Relaxed surfaces of Mg3Ga3N5 (P21/c)

Miller indices refer to the conventional cell with roughly a = 13.8 Å, b = 6.6 Å, c = 5.7 Å, beta = 98.0°. A slab's termination, or an adsorbate's site, needn't be the most stable one. Unless it was free, the lattice is the bulk crystal's, which may come from another functional.

A (100) slab (12 Ga, 12 Mg and 20 N atoms), relaxed in r2SCAN:
44
Lattice="5.7296 0 0 0 6.655 0 0 0 26.2522" pbc="T T F"
Mg 0.468 4.145 7.345
Mg 3.333 5.837 7.345
Ga 0.499 0.851 7.387
Ga 3.363 2.476 7.387
N 4.358 0.896 7.531
N 1.493 2.431 7.531
N 4.23 4.087 7.535
N 1.365 5.895 7.535
Ga 4.287 4.15 9.533
Ga 1.422 5.832 9.533
Ga 4.302 0.834 9.6
Ga 1.437 2.494 9.6
N 0.481 4.157 10.021
N 3.345 5.826 10.021
N 0.477 0.84 10.074
N 3.342 2.488 10.074
Mg 0.471 4.158 12.123
Mg 3.336 5.824 12.123
Mg 0.483 0.834 12.152
Mg 3.347 2.493 12.152
N 4.297 0.831 13.13
N 1.433 2.496 13.13
N 4.297 4.159 13.122
N 1.432 5.824 13.122
Mg 2.394 0.831 14.13
Mg 5.259 2.497 14.13
Mg 2.382 4.162 14.1
Mg 5.247 5.821 14.1
N 2.384 0.829 16.231
N 5.249 2.498 16.231
N 2.388 4.167 16.178
N 5.253 5.815 16.178
Ga 4.307 0.823 16.719
Ga 1.443 2.505 16.719
Ga 4.292 4.161 16.652
Ga 1.428 5.821 16.652
N 4.365 0.76 18.717
N 1.5 2.568 18.717
N 4.236 4.224 18.721
N 1.371 5.759 18.721
Mg 2.397 0.818 18.907
Mg 5.262 2.51 18.907
Ga 2.366 4.179 18.865
Ga 5.231 5.804 18.865
